Relaxed structures from a DFT study of the reaction SiH2Cl* → SiHCl* + H* (decomposition of an adsorbed fragment; the group's H moves to a surface Si atom that is three or more bonds from its site, and its Si atom bonds to a surface Si atom that is two bonds from its site) at the two atoms of one dimer (Si-SiH2Cl and Si-Cl) on otherwise clean Si(001)-2×1, with one P atom just under the site

They can include metastable forms and reference structures, such as a clean host or a free molecule. Learned potentials proposed many of the starting structures, and made any amorphous part.

A slab (Cl2H34PSi112, net moment 1 μB), relaxed in r2SCAN+rVV10 with the first 64 atoms held:
149
Lattice="15.3748 0 0 0 15.3748 0 0 0 25" pbc="T T F"
H 1.922 0.789 6
H 5.766 0.789 6
H 9.609 0.789 6
H 13.453 0.789 6
H 1.922 3.055 6
H 5.766 3.055 6
H 9.609 3.055 6
H 13.453 3.055 6
H 1.922 4.633 6
H 5.766 4.633 6
H 9.609 4.633 6
H 13.453 4.633 6
H 1.922 6.899 6
H 5.766 6.899 6
H 9.609 6.899 6
H 13.453 6.899 6
H 1.922 8.476 6
H 5.766 8.476 6
H 9.609 8.476 6
H 13.453 8.476 6
H 1.922 10.742 6
H 5.766 10.742 6
H 9.609 10.742 6
H 13.453 10.742 6
H 1.922 12.32 6
H 5.766 12.32 6
H 9.609 12.32 6
H 13.453 12.32 6
H 1.922 14.586 6
H 5.766 14.586 6
H 9.609 14.586 6
H 13.453 14.586 6
Si 1.922 1.922 6.968
Si 5.766 1.922 6.968
Si 9.609 1.922 6.968
Si 13.453 1.922 6.968
Si 1.922 5.766 6.968
Si 5.766 5.766 6.968
Si 9.609 5.766 6.968
Si 13.453 5.766 6.968
Si 1.922 9.609 6.968
Si 5.766 9.609 6.968
Si 9.609 9.609 6.968
Si 13.453 9.609 6.968
Si 1.922 13.453 6.968
Si 5.766 13.453 6.968
Si 9.609 13.453 6.968
Si 13.453 13.453 6.968
Si 0 1.922 8.327
Si 3.844 1.922 8.327
Si 7.687 1.922 8.327
Si 11.531 1.922 8.327
Si 0 5.766 8.327
Si 3.844 5.766 8.327
Si 7.687 5.766 8.327
Si 11.531 5.766 8.327
Si 0 9.609 8.327
Si 3.844 9.609 8.327
Si 7.687 9.609 8.327
Si 11.531 9.609 8.327
Si 0 13.453 8.327
Si 3.844 13.453 8.327
Si 7.687 13.453 8.327
Si 11.531 13.453 8.327
Si 3.908 0.001 9.688
Si 7.674 0 9.697
Si 11.564 0.006 9.708
Si 15.342 0.001 9.695
Si 3.859 3.841 9.681
Si 7.649 3.84 9.667
Si 11.58 3.836 9.672
Si 15.335 3.843 9.685
Si 3.881 7.692 9.669
Si 7.663 7.693 9.661
Si 11.601 7.693 9.671
Si 15.346 7.686 9.68
Si 3.863 11.531 9.693
Si 7.635 11.53 9.688
Si 11.536 11.525 9.698
Si 15.319 11.531 9.688
Si 1.948 0 10.938
Si 9.61 3.801 10.911
Si 1.936 7.688 10.938
Si 9.63 7.714 10.899
Si 9.612 0.017 11.006
Si 1.91 3.846 10.966
Si 1.897 11.531 10.96
Si 9.572 11.509 10.983
Si 5.757 3.806 11.103
Si 13.453 3.831 11.136
Si 5.777 7.727 11.095
Si 13.472 7.679 11.143
Si 5.75 11.542 11.144
Si 13.425 11.532 11.141
Si 5.798 0.002 11.154
Si 13.457 0.012 11.164
Si 9.743 5.763 12.122
Si 1.923 1.913 12.278
Si 9.614 1.954 12.342
Si 1.932 5.781 12.275
Si 1.881 9.598 12.269
Si 9.549 9.568 12.303
Si 9.583 13.441 12.302
Si 1.92 13.462 12.277
Si 5.78 5.77 12.416
Si 13.47 5.748 12.534
Si 5.772 9.617 12.547
Si 13.456 9.607 12.54
Si 5.77 1.927 12.572
Si 13.414 1.934 12.582
Si 5.764 13.455 12.571
Si 13.439 13.451 12.558
P 7.887 5.767 13.417
Si 3.74 1.791 13.811
Si 0.095 2.017 13.8
Si 11.429 5.647 13.757
Si 0.128 5.699 13.789
Si 3.801 5.804 13.775
Si 11.412 9.55 13.767
Si 3.73 9.582 13.752
Si 0.102 9.67 13.804
Si 7.783 13.342 13.84
Si 0.096 13.363 13.806
Si 11.412 13.538 13.824
Si 3.733 13.58 13.82
Si 11.385 2.022 13.856
Si 7.774 2.066 13.869
Si 7.767 9.596 13.858
Si 0.995 0.004 14.547
Si 2.847 3.808 14.525
Si 2.807 11.574 14.533
Si 8.659 0.017 14.597
Si 10.477 11.53 14.562
Si 8.566 4.096 14.931
Si 8.343 7.485 14.888
Si 10.757 7.587 14.904
Si 0.69 7.682 14.902
Si 3.076 7.693 15.001
Si 10.877 0.062 15.114
Si 0.637 3.853 15.205
Si 0.597 11.524 15.221
Si 3.221 0.002 15.294
Si 10.941 3.901 15.268
Si 8.268 11.477 15.259
H 6.072 5.71 16.139
Si 7.553 5.744 16.342
H 3.635 7.701 16.381
Cl 11.38 7.618 16.884
Cl 7.905 5.795 18.362

A slab (Cl2H34PSi112, net moment 1 μB), relaxed in r2SCAN+rVV10 with the first 64 atoms held:
149
Lattice="15.3748 0 0 0 15.3748 0 0 0 25" pbc="T T F"
H 1.922 0.789 6
H 5.766 0.789 6
H 9.609 0.789 6
H 13.453 0.789 6
H 1.922 3.055 6
H 5.766 3.055 6
H 9.609 3.055 6
H 13.453 3.055 6
H 1.922 4.633 6
H 5.766 4.633 6
H 9.609 4.633 6
H 13.453 4.633 6
H 1.922 6.899 6
H 5.766 6.899 6
H 9.609 6.899 6
H 13.453 6.899 6
H 1.922 8.476 6
H 5.766 8.476 6
H 9.609 8.476 6
H 13.453 8.476 6
H 1.922 10.742 6
H 5.766 10.742 6
H 9.609 10.742 6
H 13.453 10.742 6
H 1.922 12.32 6
H 5.766 12.32 6
H 9.609 12.32 6
H 13.453 12.32 6
H 1.922 14.586 6
H 5.766 14.586 6
H 9.609 14.586 6
H 13.453 14.586 6
Si 1.922 1.922 6.968
Si 5.766 1.922 6.968
Si 9.609 1.922 6.968
Si 13.453 1.922 6.968
Si 1.922 5.766 6.968
Si 5.766 5.766 6.968
Si 9.609 5.766 6.968
Si 13.453 5.766 6.968
Si 1.922 9.609 6.968
Si 5.766 9.609 6.968
Si 9.609 9.609 6.968
Si 13.453 9.609 6.968
Si 1.922 13.453 6.968
Si 5.766 13.453 6.968
Si 9.609 13.453 6.968
Si 13.453 13.453 6.968
Si 0 1.922 8.327
Si 3.844 1.922 8.327
Si 7.687 1.922 8.327
Si 11.531 1.922 8.327
Si 0 5.766 8.327
Si 3.844 5.766 8.327
Si 7.687 5.766 8.327
Si 11.531 5.766 8.327
Si 0 9.609 8.327
Si 3.844 9.609 8.327
Si 7.687 9.609 8.327
Si 11.531 9.609 8.327
Si 0 13.453 8.327
Si 3.844 13.453 8.327
Si 7.687 13.453 8.327
Si 11.531 13.453 8.327
Si 3.889 0 9.69
Si 7.665 0.001 9.695
Si 11.568 0.007 9.707
Si 15.344 0.001 9.693
Si 3.853 3.842 9.676
Si 7.636 3.842 9.666
Si 11.585 3.837 9.668
Si 15.341 3.841 9.681
Si 3.883 7.691 9.674
Si 7.658 7.691 9.663
Si 11.61 7.693 9.668
Si 15.369 7.689 9.68
Si 3.859 11.53 9.693
Si 7.631 11.528 9.697
Si 11.536 11.525 9.704
Si 15.318 11.532 9.688
Si 9.607 3.798 10.894
Si 9.635 7.727 10.888
Si 1.934 0 10.957
Si 9.609 0.009 10.994
Si 1.911 3.844 10.965
Si 1.947 7.693 10.96
Si 1.895 11.536 10.959
Si 9.571 11.514 10.992
Si 5.745 3.812 11.107
Si 13.457 3.826 11.13
Si 5.779 7.726 11.106
Si 13.492 7.695 11.129
Si 13.426 11.538 11.146
Si 5.785 15.367 11.145
Si 13.462 0.005 11.161
Si 5.742 11.532 11.153
Si 9.723 5.766 12.093
Si 1.912 1.919 12.281
Si 9.596 1.949 12.316
Si 1.971 5.771 12.278
Si 1.915 9.614 12.279
Si 9.559 9.569 12.312
Si 9.588 13.447 12.318
Si 1.912 13.456 12.283
Si 5.738 5.769 12.434
Si 5.73 1.921 12.55
Si 13.527 5.762 12.502
Si 13.475 9.606 12.544
Si 13.444 1.929 12.575
Si 5.744 9.61 12.567
Si 5.747 13.452 12.567
Si 13.449 13.454 12.569
P 7.875 5.774 13.41
Si 11.465 5.756 13.678
Si 3.718 1.804 13.807
Si 11.389 1.893 13.822
Si 0.108 2.027 13.812
Si 7.737 2.025 13.827
Si 0.153 5.664 13.803
Si 3.784 5.872 13.83
Si 3.721 9.51 13.806
Si 11.426 9.57 13.77
Si 0.114 9.715 13.818
Si 7.767 13.349 13.834
Si 0.104 13.352 13.813
Si 3.72 13.56 13.811
Si 11.418 13.556 13.833
Si 7.759 9.603 13.851
Si 0.978 0.001 14.542
Si 2.886 3.841 14.528
Si 1.006 7.692 14.534
Si 2.856 11.536 14.542
Si 8.661 0.008 14.612
Si 10.499 11.548 14.579
Si 10.809 3.896 14.94
Si 8.406 4.082 14.901
Si 8.342 7.489 14.888
Si 10.754 7.617 14.909
Si 10.889 0.036 15.222
Si 8.281 11.483 15.243
Si 0.664 3.847 15.259
Si 3.233 7.697 15.272
Si 0.633 11.535 15.265
Si 3.203 15.371 15.274
H 6.068 5.754 16.256
H 11.248 4.002 16.361
Si 7.555 5.771 16.371
Cl 11.411 7.542 16.877
Cl 8.054 5.762 18.358

A slab (Cl2H34PSi112, net moment 1 μB), relaxed in r2SCAN+rVV10 with the first 64 atoms held:
149
Lattice="15.3748 0 0 0 15.3748 0 0 0 25" pbc="T T F"
H 1.922 0.789 6
H 5.766 0.789 6
H 9.609 0.789 6
H 13.453 0.789 6
H 1.922 3.055 6
H 5.766 3.055 6
H 9.609 3.055 6
H 13.453 3.055 6
H 1.922 4.633 6
H 5.766 4.633 6
H 9.609 4.633 6
H 13.453 4.633 6
H 1.922 6.899 6
H 5.766 6.899 6
H 9.609 6.899 6
H 13.453 6.899 6
H 1.922 8.476 6
H 5.766 8.476 6
H 9.609 8.476 6
H 13.453 8.476 6
H 1.922 10.742 6
H 5.766 10.742 6
H 9.609 10.742 6
H 13.453 10.742 6
H 1.922 12.32 6
H 5.766 12.32 6
H 9.609 12.32 6
H 13.453 12.32 6
H 1.922 14.586 6
H 5.766 14.586 6
H 9.609 14.586 6
H 13.453 14.586 6
Si 1.922 1.922 6.968
Si 5.766 1.922 6.968
Si 9.609 1.922 6.968
Si 13.453 1.922 6.968
Si 1.922 5.766 6.968
Si 5.766 5.766 6.968
Si 9.609 5.766 6.968
Si 13.453 5.766 6.968
Si 1.922 9.609 6.968
Si 5.766 9.609 6.968
Si 9.609 9.609 6.968
Si 13.453 9.609 6.968
Si 1.922 13.453 6.968
Si 5.766 13.453 6.968
Si 9.609 13.453 6.968
Si 13.453 13.453 6.968
Si 0 1.922 8.327
Si 3.844 1.922 8.327
Si 7.687 1.922 8.327
Si 11.531 1.922 8.327
Si 0 5.766 8.327
Si 3.844 5.766 8.327
Si 7.687 5.766 8.327
Si 11.531 5.766 8.327
Si 0 9.609 8.327
Si 3.844 9.609 8.327
Si 7.687 9.609 8.327
Si 11.531 9.609 8.327
Si 0 13.453 8.327
Si 3.844 13.453 8.327
Si 7.687 13.453 8.327
Si 11.531 13.453 8.327
Si 15.34 0 9.695
Si 7.64 3.847 9.692
Si 15.315 3.843 9.681
Si 3.872 3.851 9.699
Si 11.532 3.854 9.703
Si 3.892 7.678 9.669
Si 7.661 7.686 9.664
Si 11.599 7.671 9.673
Si 15.361 7.683 9.682
Si 3.855 11.539 9.675
Si 7.633 11.533 9.673
Si 11.578 11.545 9.66
Si 15.324 11.535 9.674
Si 3.907 15.371 9.69
Si 7.674 15.371 9.702
Si 11.555 15.367 9.716
Si 1.944 0 10.94
Si 1.895 3.842 10.943
Si 1.952 7.684 10.943
Si 9.627 7.66 10.902
Si 1.895 11.533 10.941
Si 9.614 11.575 10.888
Si 9.568 3.849 11
Si 9.603 15.36 11.027
Si 13.427 3.831 11.136
Si 5.781 7.684 11.105
Si 13.484 7.674 11.13
Si 13.446 11.543 11.124
Si 5.732 11.558 11.112
Si 13.456 -0.001 11.164
Si 5.766 3.838 11.164
Si 5.797 15.372 11.157
Si 9.711 9.623 12.091
Si 1.919 1.92 12.271
Si 9.599 1.927 12.335
Si 1.942 5.763 12.272
Si 9.578 5.802 12.311
Si 1.938 9.609 12.264
Si 9.582 13.403 12.34
Si 1.913 13.454 12.269
Si 13.454 5.751 12.535
Si 5.723 9.619 12.457
Si 13.497 9.61 12.503
Si 5.776 1.915 12.573
Si 13.432 1.929 12.574
Si 5.799 5.791 12.558
Si 5.763 13.441 12.577
Si 13.434 13.441 12.567
Si 7.855 9.621 13.432
Si 11.448 9.616 13.672
Si 3.737 1.808 13.803
Si 11.402 1.906 13.838
Si 0.102 2.026 13.804
Si 7.783 2.085 13.847
Si 0.109 5.641 13.802
Si 11.412 5.742 13.786
P 7.813 5.792 13.821
Si 3.762 5.871 13.826
Si 3.75 9.502 13.801
Si 0.121 9.716 13.79
Si 0.098 13.337 13.807
Si 11.396 13.455 13.823
Si 3.726 13.563 13.805
Si 7.76 13.342 13.906
Si 2.866 3.837 14.544
Si 0.981 7.676 14.516
Si 2.859 11.528 14.538
Si 0.982 15.368 14.538
Si 8.651 0.038 14.592
Si 10.633 3.856 14.914
Si 10.793 7.721 14.886
Si 8.392 7.863 14.863
Si 8.451 11.273 14.997
Si 10.843 11.465 14.97
Si 10.876 15.363 15.117
Si 3.208 -0.001 15.268
Si 0.64 3.836 15.266
Si 8.24 3.967 15.302
Si 3.197 7.692 15.253
Si 0.634 11.521 15.262
H 11.379 11.376 16.359
Si 7.826 9.53 16.556
Cl 11.471 7.815 16.853
Cl 5.788 9.614 16.904
H 8.467 9.448 17.895
